Relaxed structures from a DFT study of one Co atom on free-standing monolayer 1T-SnS2 with one S vacancy in the upper face

They can include metastable forms and reference structures, such as a clean host or a free molecule. Learned potentials proposed many of the starting structures, and made any amorphous part.

A slab (CoS31Sn16, net moment 1 μB), relaxed in r2SCAN+rVV10:
48
Lattice="14.6204 0 0 -7.3102 12.6617 0 0 0 17" pbc="T T F"
S 5.343 11.53 6.722
S 0.007 2.143 7.054
S 3.709 2.146 7.146
S 1.827 5.25 7.144
S 3.664 8.333 7.053
S -0.027 8.43 7.098
S -5.455 11.603 7.053
S -1.855 11.626 7.142
S 1.734 11.675 7.051
S 7.331 2.138 7.189
S 10.973 2.083 7.19
S -1.84 5.259 7.166
S 5.513 5.287 7.19
S 9.148 5.286 7.217
S -3.681 8.446 7.166
S 7.287 8.466 7.19
Sn 3.572 10.509 8.233
Sn 12.873 1.004 8.405
Sn 7.302 10.652 8.403
Sn 1.915 1.11 8.554
Sn 5.51 1.061 8.639
Sn -0.005 4.216 8.625
Sn 3.67 4.248 8.64
Sn -1.835 7.386 8.608
Sn 1.798 7.371 8.568
Sn -0.032 10.54 8.566
Sn -3.665 10.557 8.624
Sn 9.143 1.064 8.654
Sn 7.327 4.234 8.673
Sn 10.989 4.22 8.681
Sn 5.489 7.392 8.655
Sn 9.146 7.413 8.681
Co 5.35 11.532 9.848
S 1.88 9.531 9.917
S -1.786 3.092 10.046
S -5.53 9.578 10.045
S 1.833 3.228 10.101
S 5.484 3.171 10.109
S 9.157 3.169 10.131
S -3.646 6.341 10.125
S 0.003 6.339 10.069
S 3.642 6.354 10.077
S 7.319 6.352 10.131
S -1.824 9.502 10.068
S -3.602 12.642 10.1
S 0.009 12.645 10.076
S 5.332 9.413 10.278
S 3.5 12.574 10.275

A slab (CoS31Sn16, net moment 3 μB), relaxed in r2SCAN+rVV10:
48
Lattice="14.6204 0 0 -7.3102 12.6617 0 0 0 17" pbc="T T F"
S -5.516 11.513 6.793
S -0.097 2.357 6.859
S 7.295 8.215 6.9
S 3.76 2.166 6.993
S 5.449 11.554 7.016
S 5.46 5.216 7.124
S 9.165 5.178 7.137
S -1.88 5.299 7.15
S 1.818 5.297 7.146
S -3.675 8.445 7.068
S 3.63 8.436 7.102
S -0.027 8.467 7.105
S -1.82 11.618 7.095
S 1.822 11.63 7.145
S 7.357 2.084 7.179
S 11.123 2.01 7.38
Sn 1.698 1.089 7.814
Sn 7.234 10.328 8.122
Sn 5.431 7.336 8.538
Sn 9.133 7.335 8.503
Sn -3.668 10.557 8.5
Sn 5.493 1.042 8.595
Sn 3.624 4.227 8.606
Sn 7.308 4.187 8.615
Sn -0.044 4.251 8.595
Sn -1.841 7.403 8.578
Sn 1.806 7.403 8.585
Sn 0.002 10.55 8.588
Sn 3.659 10.565 8.569
Sn 9.186 1.031 8.699
Sn 10.976 4.197 8.683
Sn 12.962 0.999 8.983
S 8.962 9.64 9.825
S 5.574 9.512 9.914
S -0.022 6.379 10.048
S 7.295 6.355 9.999
S 10.902 6.413 10.049
S -1.877 9.504 10.019
S 1.83 9.491 10.041
S 5.429 3.144 10.057
S 9.109 3.175 10.133
S 3.665 6.347 10.058
S -3.602 12.568 10.098
S -0.023 12.64 10.078
Co 1.992 1.182 10.196
S 1.795 3.327 10.179
S -1.823 3.376 10.207
S 3.566 12.537 10.194

A slab (CoS31Sn16, net moment 3 μB), relaxed in r2SCAN+rVV10:
48
Lattice="14.6204 0 0 -7.3102 12.6617 0 0 0 17" pbc="T T F"
S -0.136 2.272 6.729
S -5.472 11.377 6.731
S 3.834 2.236 6.859
S -1.866 5.294 7.136
S -3.672 8.378 7.133
S 7.345 2.099 7.21
S 1.828 5.309 7.182
S 9.095 5.259 7.197
S 0.006 8.45 7.208
S -1.836 11.601 7.162
S 11.039 2.044 7.289
S 5.463 5.306 7.255
S 3.659 8.451 7.308
S 1.837 11.603 7.286
S 5.447 11.568 7.252
Sn 1.823 1.025 7.434
S 7.276 8.54 7.354
Sn -0.044 4.216 8.544
Sn -3.72 10.5 8.511
Sn 5.464 1.038 8.562
Sn 3.587 4.206 8.634
Sn 10.95 4.199 8.635
Sn -1.844 7.383 8.635
Sn 9.175 1.043 8.733
Sn 12.977 1.007 8.748
Sn 7.281 4.207 8.667
Sn 1.812 7.401 8.719
Sn 9.104 7.37 8.665
Sn -0.006 10.541 8.699
Sn 5.479 7.41 8.779
Sn 3.681 10.568 8.777
Sn 7.338 10.718 8.863
S 3.229 0.025 9.785
Co 1.047 0.651 9.757
S 1.641 2.916 9.906
S 7.213 0.01 10.131
S 5.352 3.071 10.063
S -1.819 3.245 10.098
S 9.1 3.167 10.144
S -0.032 6.302 10.089
S 10.95 6.306 10.092
S -5.371 9.432 10.135
S -1.892 9.523 10.07
S 11.007 0.016 10.22
S 3.603 6.255 10.175
S 7.296 6.275 10.176
S 1.802 9.501 10.194
S 5.471 9.501 10.272

A slab (CoS31Sn16, net moment 3 μB), relaxed in r2SCAN+rVV10:
48
Lattice="14.6204 0 0 -7.3102 12.6617 0 0 0 17" pbc="T T F"
Co 12.832 1.087 6.884
S 7.298 8.32 6.941
S 0.025 2.245 6.994
S -5.518 11.605 7.009
S 5.414 11.557 6.963
S 3.67 2.132 7.081
S 7.287 2.109 7.083
S 10.9 2.126 7.05
S 5.465 5.246 7.064
S -1.82 5.269 7.103
S 1.826 5.296 7.1
S 9.138 5.26 7.065
S 3.633 8.445 7.069
S -3.674 8.454 7.064
S -0.014 8.458 7.079
S -1.845 11.623 7.075
S 1.823 11.604 7.089
Sn 7.278 10.408 8.251
Sn 1.853 1.123 8.502
Sn 9.164 1.062 8.549
Sn 7.307 4.211 8.531
Sn 10.974 4.187 8.537
Sn -1.843 7.397 8.547
Sn 1.813 7.397 8.542
Sn 5.456 7.359 8.5
Sn 9.14 7.354 8.508
Sn -3.68 10.568 8.515
Sn -0.022 10.557 8.545
Sn 3.629 10.558 8.549
Sn 5.486 1.067 8.554
Sn 3.649 4.242 8.565
Sn -0.006 4.251 8.593
Sn 13.215 0.82 9.42
S 5.526 9.529 9.924
S 9.034 9.555 9.907
S 7.313 0.007 10.006
S 5.48 3.176 10.018
S 9.129 3.181 10.009
S 7.302 6.345 9.972
S 10.938 6.331 10
S -0.01 6.363 10.025
S 3.668 6.361 10.014
S -1.874 9.517 10.002
S 1.813 9.494 10.009
S -3.664 12.642 10.007
S -1.828 3.238 10.116
S 1.831 3.256 10.06
S 3.599 12.594 10.11

A slab (CoS31Sn16, net moment 1 μB), relaxed in r2SCAN+rVV10:
48
Lattice="14.6204 0 0 -7.3102 12.6617 0 0 0 17" pbc="T T F"
Co 12.823 1.037 6.886
S 3.713 2.142 7.035
S 10.92 2.136 7.045
S 0.021 2.216 6.973
S 7.311 8.378 7.04
S 5.402 11.534 6.979
S -5.498 11.614 7.048
S 7.312 2.106 7.089
S -1.809 5.272 7.108
S 1.831 5.29 7.095
S 5.498 5.268 7.078
S 9.142 5.278 7.09
S -3.669 8.449 7.098
S -0.009 8.446 7.099
S 3.645 8.431 7.098
S -1.841 11.614 7.097
S 1.841 11.593 7.111
Sn 1.889 1.133 8.405
Sn 7.273 10.459 8.413
Sn 9.184 1.057 8.549
Sn 3.669 4.242 8.545
Sn 7.325 4.212 8.545
Sn 10.987 4.179 8.547
Sn 5.471 7.363 8.548
Sn -3.672 10.561 8.549
Sn 5.509 1.063 8.552
Sn 0 4.239 8.578
Sn -1.833 7.394 8.567
Sn 1.823 7.388 8.556
Sn 9.144 7.36 8.556
Sn 3.638 10.542 8.583
Sn -0.01 10.552 8.569
Sn 13.246 0.795 9.389
S 3.607 0.024 9.982
S 7.325 0.011 10.02
S 1.834 3.192 10.013
S 5.488 3.165 10.011
S 9.141 3.163 10.018
S 0.003 6.346 10.031
S 3.663 6.325 10.025
S 7.312 6.325 10.014
S 10.964 6.312 10.021
S -1.862 9.515 10.029
S 1.815 9.485 10.033
S 5.46 9.475 10.018
S 9.096 9.526 9.987
S -1.789 3.205 10.113
S 3.64 12.61 10.114

A slab (CoS31Sn16, net moment 1 μB), relaxed in r2SCAN+rVV10:
48
Lattice="14.6204 0 0 -7.3102 12.6617 0 0 0 17" pbc="T T F"
Co 12.875 1.074 6.887
S 7.339 8.299 6.929
S 10.943 2.107 7.049
S 0.069 2.227 6.994
S 5.459 11.541 6.959
S -5.476 11.587 7.003
S 3.709 2.114 7.082
S 7.328 2.092 7.077
S -1.777 5.25 7.097
S 5.505 5.227 7.058
S 9.181 5.24 7.056
S 1.869 5.278 7.097
S -3.631 8.436 7.053
S 0.029 8.44 7.071
S 3.675 8.427 7.061
S -1.801 11.606 7.066
S 1.866 11.587 7.081
Sn 7.322 10.385 8.238
Sn 5.528 1.05 8.548
Sn 9.204 1.043 8.545
Sn 1.895 1.105 8.509
Sn 7.348 4.193 8.523
Sn 11.016 4.17 8.533
Sn 5.498 7.341 8.492
Sn 9.182 7.336 8.497
Sn -1.801 7.379 8.538
Sn 1.855 7.379 8.536
Sn -3.637 10.55 8.503
Sn 0.02 10.538 8.535
Sn 3.67 10.54 8.541
Sn 0.036 4.233 8.59
Sn 3.691 4.225 8.563
Sn 13.251 0.803 9.426
S 5.57 9.515 9.914
S 9.077 9.537 9.895
S 5.524 3.159 10.013
S 9.169 3.166 10.002
S -3.642 6.316 9.991
S 0.031 6.347 10.018
S 3.712 6.346 10.008
S 7.344 6.328 9.962
S -1.832 9.498 9.991
S 1.854 9.476 10
S -3.616 12.618 10.005
S 0.044 12.65 9.999
S -1.789 3.226 10.113
S 1.874 3.243 10.061
S 3.632 12.572 10.105

A slab (CoS31Sn16, net moment 3 μB), relaxed in r2SCAN+rVV10:
48
Lattice="14.6204 0 0 -7.3102 12.6617 0 0 0 17" pbc="T T F"
S -0.002 2.279 6.804
S 7.308 8.223 6.936
S -1.981 5.368 6.958
S 1.977 5.368 6.958
S -0.002 8.504 7.023
S -5.517 11.573 6.999
S 5.512 11.573 6.999
S -3.695 8.464 7.062
S 3.69 8.464 7.062
S -1.838 11.628 7.093
S 1.833 11.628 7.094
S 3.616 2.068 7.174
S 7.308 2.092 7.159
S 11.001 2.067 7.176
S 5.449 5.175 7.164
S 9.167 5.175 7.164
Sn -0.002 4.438 8.075
Sn 7.308 10.303 8.21
Sn 1.834 0.952 8.517
Sn 12.782 0.951 8.521
Sn 5.454 7.312 8.547
Sn 9.162 7.312 8.546
Sn -1.836 7.427 8.495
Sn 1.832 7.427 8.495
Sn -3.648 10.544 8.542
Sn 3.643 10.543 8.542
Sn -0.002 10.559 8.532
Sn 5.477 1.044 8.624
Sn 9.139 1.044 8.624
Sn 7.308 4.179 8.645
Sn 3.593 4.18 8.675
Sn 11.024 4.18 8.675
Co -0.002 2.337 9.327
S -0.003 6.305 9.838
S 5.585 9.549 9.912
S 9.031 9.549 9.911
S -3.645 6.382 10.028
S 3.64 6.381 10.029
S 7.308 6.355 10.03
S -1.833 9.494 10
S 1.829 9.493 10
S -3.67 12.596 10.046
S 3.665 12.595 10.048
S 5.469 3.14 10.105
S 9.147 3.14 10.105
S -0.002 12.627 10.055
S -1.781 3.404 10.196
S 1.775 3.405 10.196

A slab (CoS31Sn16, net moment 3 μB), relaxed in r2SCAN+rVV10:
48
Lattice="14.6204 0 0 -7.3102 12.6617 0 0 0 17" pbc="T T F"
S 5.524 11.577 6.539
S 7.314 8.23 6.573
S 10.888 2.199 6.707
S 3.635 8.375 6.686
S -5.47 11.618 6.738
S 1.833 11.648 6.73
S 7.173 2.117 6.787
S 5.408 5.184 6.798
S 9.125 5.242 6.789
S -3.651 8.455 6.8
S -0.002 8.466 6.787
S -1.841 11.635 6.823
S -0.18 2.145 6.936
S 1.796 5.244 6.854
S -1.822 5.282 6.865
S 3.458 2.03 7.008
Co 12.616 0.977 7.556
Sn 7.32 10.353 7.79
Sn 3.722 10.534 8.032
Sn 9.094 1.129 8.122
Sn 5.456 7.325 8.166
Sn 9.152 7.348 8.215
Sn 1.817 7.397 8.24
Sn 0.008 10.568 8.244
Sn 5.402 1.044 8.348
Sn 7.268 4.209 8.258
Sn 10.952 4.2 8.269
Sn -1.831 7.405 8.288
Sn -3.674 10.575 8.273
Sn -0.025 4.227 8.366
Sn 3.587 4.189 8.356
Sn 1.587 1.011 8.527
S 11.323 0.116 9.347
S 5.586 9.574 9.497
S 9.001 9.54 9.586
S 1.933 9.578 9.627
S 7.408 0.018 9.691
S 9.113 3.147 9.707
S 7.284 6.349 9.669
S 10.917 6.343 9.735
S 3.674 6.395 9.716
S -1.826 9.513 9.726
S 5.471 3.172 9.784
S 0.02 6.414 9.751
S -3.601 12.57 9.849
S 1.785 3.318 9.918
S -1.863 3.407 9.981
Sn 13.493 0.998 10.461

A slab (CoS31Sn16, net moment 3 μB), relaxed in r2SCAN+rVV10:
48
Lattice="14.6204 0 0 -7.3102 12.6617 0 0 0 17" pbc="T T F"
S -5.284 11.622 6.733
S 5.269 11.685 6.727
S 7.323 8.197 6.858
S -1.801 11.607 7.139
S 1.773 11.629 7.132
S 7.312 2.132 7.198
S 5.45 5.226 7.211
S -3.635 8.402 7.184
S -0.003 8.408 7.209
S 3.648 8.425 7.16
S -0.019 2.137 7.254
S 3.556 2.056 7.292
S -1.827 5.244 7.309
S 1.814 5.245 7.287
S 9.169 5.253 7.256
S 11.065 2.065 7.354
Sn 7.277 10.544 7.43
Sn -3.645 10.569 8.548
Sn 3.636 10.609 8.508
Sn 5.467 1.056 8.637
Sn 5.471 7.387 8.561
Sn 9.153 7.428 8.636
Sn -0.001 10.543 8.636
Sn 9.135 1.068 8.665
Sn 3.621 4.172 8.735
Sn 7.308 4.229 8.669
Sn -1.813 7.368 8.72
Sn 1.816 7.372 8.7
Sn 1.691 0.9 8.754
Sn -0.005 4.167 8.779
Sn 10.983 4.187 8.779
Sn 12.92 0.923 8.864
S 5.709 9.828 9.783
Co 7.34 11.409 9.752
S -5.616 9.759 9.907
S 7.292 0.001 10.093
S 5.498 3.174 10.146
S 3.707 6.387 10.131
S 7.287 6.467 10.064
S -1.844 9.515 10.091
S 1.876 9.515 10.069
S -3.594 12.591 10.102
S 3.538 12.571 10.134
S 1.817 3.101 10.224
S 9.092 3.18 10.176
S 0.011 6.327 10.195
S 10.92 6.389 10.176
S 12.798 3.148 10.273

A slab (CoS31Sn16, net moment 3 μB), relaxed in r2SCAN+rVV10:
48
Lattice="14.6204 0 0 -7.3102 12.6617 0 0 0 17" pbc="T T F"
S -5.12 11.626 6.558
S 7.275 8.089 6.868
S -3.633 8.385 7.187
S -1.706 11.637 7.173
S 5.516 11.628 7.152
S 7.319 2.128 7.317
S 9.173 5.174 7.303
S 0.012 8.42 7.309
S 3.628 8.448 7.336
Sn 7.607 10.414 7.317
S 1.875 11.617 7.319
S 3.53 2.079 7.397
S -0.098 2.195 7.388
S -1.841 5.248 7.403
S 1.809 5.268 7.411
S 5.433 5.273 7.372
S 11.085 2.023 7.528
Sn -3.623 10.61 8.459
Sn 9.142 7.358 8.588
Sn 5.456 1.067 8.724
Sn 0.003 10.55 8.739
Sn 9.134 1.057 8.83
Sn 7.284 4.229 8.776
Sn -1.826 7.381 8.779
Sn 1.808 7.382 8.835
Sn 5.443 7.46 8.787
Sn 3.645 10.562 8.811
Sn 1.644 0.94 8.857
Sn -0.012 4.201 8.89
Sn 3.611 4.188 8.862
Sn 10.972 4.193 8.886
Sn 12.907 1.011 9.127
Co 7.119 11.448 9.521
S 8.825 9.875 9.664
S 7.341 6.475 10.144
S -1.937 9.534 10.113
S 5.582 9.713 10.121
S -3.603 12.542 10.12
S 7.259 0 10.208
S 10.877 6.437 10.219
S 1.794 3.099 10.339
S 5.484 3.163 10.259
S 9.079 3.204 10.293
S -0.025 6.35 10.301
S 3.673 6.369 10.293
S 1.782 9.505 10.252
S 3.522 12.598 10.35
S -1.85 3.246 10.442

A slab (CoS31Sn16, net moment 3 μB), relaxed in r2SCAN+rVV10:
48
Lattice="14.6204 0 0 -7.3102 12.6617 0 0 0 17" pbc="T T F"
S 5.498 11.521 6.794
S 0.076 2.366 6.857
S 7.308 8.22 6.902
S 10.842 2.174 6.994
S -5.466 11.558 7.014
S 5.437 5.186 7.14
S 9.141 5.223 7.128
S -3.65 8.442 7.106
S 0.007 8.473 7.108
S 3.656 8.451 7.069
S -1.842 11.636 7.145
S 1.799 11.625 7.094
S 7.245 2.092 7.18
S -1.839 5.305 7.15
S 1.86 5.306 7.151
S 3.479 2.017 7.378
Sn 12.905 1.097 7.814
Sn 7.369 10.335 8.122
Sn 5.469 7.343 8.505
Sn 9.17 7.343 8.543
Sn 3.648 10.564 8.498
Sn 9.109 1.049 8.594
Sn 7.293 4.195 8.618
Sn 10.977 4.233 8.611
Sn 0.025 4.258 8.596
Sn -1.825 7.41 8.591
Sn 1.821 7.41 8.58
Sn -3.677 10.571 8.57
Sn -0.021 10.557 8.589
Sn 5.416 1.038 8.698
Sn 3.625 4.204 8.683
Sn 1.641 1.005 8.98
S 5.639 9.648 9.825
S 9.026 9.521 9.916
S 7.306 6.362 10.003
S -1.849 9.499 10.045
S 1.858 9.512 10.02
S 5.492 3.182 10.134
S 9.172 3.15 10.059
S 0.003 6.385 10.052
S 3.699 6.42 10.05
S 10.936 6.354 10.063
S 0.004 12.648 10.077
S 3.58 12.574 10.097
Co 12.605 1.189 10.196
S -1.814 3.335 10.181
S 1.804 3.38 10.206
S -3.586 12.545 10.193

A slab (CoS31Sn16, net moment 1 μB), relaxed in r2SCAN+rVV10:
48
Lattice="14.6204 0 0 -7.3102 12.6617 0 0 0 17" pbc="T T F"
S 5.31 11.506 6.851
S 0.016 2.156 6.984
S -5.441 11.602 6.984
S 7.328 2.129 7.136
S 10.983 2.073 7.134
S 3.723 2.152 7.095
S -1.844 5.253 7.111
S 1.829 5.255 7.108
S 5.505 5.285 7.136
S -3.686 8.442 7.11
S -0.033 8.425 7.073
S 3.625 8.385 7.091
S 7.285 8.477 7.133
S -1.847 11.622 7.106
S 1.762 11.613 7.09
S 9.139 5.278 7.157
Sn 12.898 1.006 8.354
Sn 7.316 10.668 8.354
Sn 1.913 1.107 8.48
Sn 3.568 10.504 8.473
Sn 5.512 1.055 8.595
Sn 9.143 1.051 8.588
Sn -0.01 4.21 8.569
Sn 3.667 4.249 8.596
Sn 7.322 4.23 8.615
Sn 10.984 4.214 8.616
Sn -1.844 7.38 8.565
Sn 1.782 7.364 8.555
Sn 5.479 7.395 8.587
Sn 9.139 7.409 8.616
Sn -0.044 10.527 8.554
Sn -3.671 10.552 8.567
S 12.822 3.091 9.995
S 1.826 3.212 10.044
S -0.019 6.303 10.031
S 3.651 6.354 10.048
S -1.864 9.498 10.03
S 1.754 9.457 9.99
S 9.085 9.563 9.994
S -3.617 12.64 10.044
S 0.016 12.65 10.047
S 5.487 3.171 10.059
S 9.159 3.156 10.07
S 10.957 6.329 10.067
S 7.31 6.358 10.069
S 5.288 9.553 10.148
Co 5.792 11.787 10.094
S 3.602 12.466 10.149

A slab (CoS31Sn16, net moment 1 μB), relaxed in r2SCAN+rVV10:
48
Lattice="14.6204 0 0 -7.3102 12.6617 0 0 0 17" pbc="T T F"
S 0.06 2.096 6.538
S 3.855 2.22 6.571
S 10.863 2.14 6.707
S -1.847 5.258 6.728
S 1.889 5.334 6.683
S -5.472 11.597 6.736
S 7.347 2.145 6.79
S 5.539 5.395 6.796
S 9.077 5.399 6.786
S -3.672 8.447 6.821
S -0.008 8.439 6.786
S -1.824 11.604 6.8
S 3.681 8.493 6.854
S 1.84 11.607 6.867
S 5.376 11.753 6.939
S 7.295 8.66 7.009
Co 12.786 1.256 7.555
Sn 2.02 1.154 7.787
Sn 0.064 4.18 8.029
Sn 10.893 4.229 8.121
Sn 5.537 1.069 8.216
Sn 3.708 4.282 8.163
Sn -1.825 7.379 8.242
Sn 1.827 7.397 8.239
Sn 9.162 1.084 8.271
Sn 7.313 4.27 8.258
Sn 9.121 7.468 8.346
Sn -3.672 10.564 8.271
Sn -0.005 10.553 8.289
Sn 5.49 7.468 8.355
Sn 3.651 10.577 8.368
Sn 7.242 10.79 8.528
S 12.884 2.807 9.345
S 1.826 3.044 9.494
S 3.561 0.105 9.585
S -0.004 6.207 9.624
S 7.289 0.043 9.736
S 5.467 3.187 9.668
S 9.155 3.204 9.706
S -3.607 6.245 9.689
S 3.623 6.289 9.714
S -1.828 9.494 9.725
S 7.313 6.345 9.784
S 1.779 9.445 9.752
S -5.36 9.501 9.849
S 5.344 9.462 9.919
S 3.441 12.58 9.984
Sn 13.204 0.49 10.462

A slab (CoS31Sn16, net moment 3 μB), relaxed in r2SCAN+rVV10:
48
Lattice="14.6204 0 0 -7.3102 12.6617 0 0 0 17" pbc="T T F"
Co 1.733 1.076 6.886
S 7.267 8.302 6.936
S 3.667 2.114 7.048
S -0.081 2.232 6.988
S -5.47 11.544 6.963
S 5.463 11.588 7
S 7.276 2.096 7.079
S 10.891 2.119 7.072
S 5.426 5.247 7.062
S 9.1 5.233 7.061
S -1.882 5.284 7.097
S 1.765 5.256 7.099
S -3.69 8.432 7.068
S -0.043 8.445 7.077
S 3.618 8.44 7.06
S -1.881 11.59 7.088
S 1.787 11.609 7.069
Sn 7.286 10.39 8.242
Sn 5.401 1.049 8.548
Sn 9.077 1.053 8.546
Sn 12.708 1.11 8.489
Sn 3.592 4.175 8.536
Sn 7.258 4.197 8.528
Sn 5.424 7.341 8.504
Sn 9.109 7.344 8.499
Sn -1.87 7.383 8.54
Sn 1.787 7.384 8.544
Sn -3.685 10.545 8.549
Sn -0.035 10.543 8.542
Sn 3.623 10.554 8.508
Sn -0.048 4.237 8.588
Sn 10.915 4.229 8.56
Sn 1.353 0.81 9.425
S 5.531 9.543 9.901
S 9.035 9.517 9.921
S 5.437 3.169 10.007
S 9.086 3.161 10.012
S -0.046 6.349 10.021
S 3.628 6.32 9.997
S 7.262 6.331 9.969
S 10.897 6.345 10.011
S -1.868 9.48 10.007
S 1.818 9.504 9.997
S 3.607 12.628 9.999
S -0.056 12.656 10.002
S 1.775 3.231 10.114
S 12.734 3.239 10.052
S -3.65 12.581 10.111

A slab (CoS31Sn16, net moment 3 μB), relaxed in r2SCAN+rVV10:
48
Lattice="14.6204 0 0 -7.3102 12.6617 0 0 0 17" pbc="T T F"
S -0.146 2.166 6.922
S -5.535 11.495 6.922
S 5.468 11.626 6.869
S 3.661 8.437 7.047
S -0.028 8.454 7.018
S 1.801 11.658 7.047
S 7.269 2.144 7.116
S -1.882 5.275 7.069
S 1.84 5.269 7.075
S 5.466 5.266 7.115
S 9.097 5.281 7.115
S -3.709 8.438 7.068
S -1.852 11.664 7.074
S 3.564 2.087 7.229
S 10.945 2.11 7.154
S 7.274 8.466 7.153
Co 0.077 0.073 7.768
Sn 3.689 10.601 8.425
Sn -0.026 4.19 8.478
Sn -1.847 7.404 8.499
Sn 1.798 7.412 8.493
Sn -3.719 10.589 8.477
Sn -0.018 10.557 8.493
Sn 5.483 1.071 8.593
Sn 9.092 1.068 8.569
Sn 7.288 4.237 8.605
Sn 3.644 4.257 8.592
Sn 10.933 4.25 8.579
Sn 5.445 7.383 8.568
Sn 9.122 7.387 8.578
Sn 12.662 1.117 8.686
Sn 7.272 10.449 8.684
Sn 1.925 1.141 8.893
S -0.022 6.332 9.942
S -1.863 9.521 9.942
S 1.832 9.528 9.923
S -3.665 6.355 10.022
S 3.617 6.368 10.021
S -0.012 12.654 10.021
S -1.841 3.217 10.068
S 5.459 3.181 10.066
S 9.119 3.176 10.053
S 1.79 3.284 10.131
S 7.284 6.353 10.053
S -5.471 9.503 10.066
S 5.402 9.51 10.054
S -3.597 12.614 10.131
S 3.601 12.628 10.054
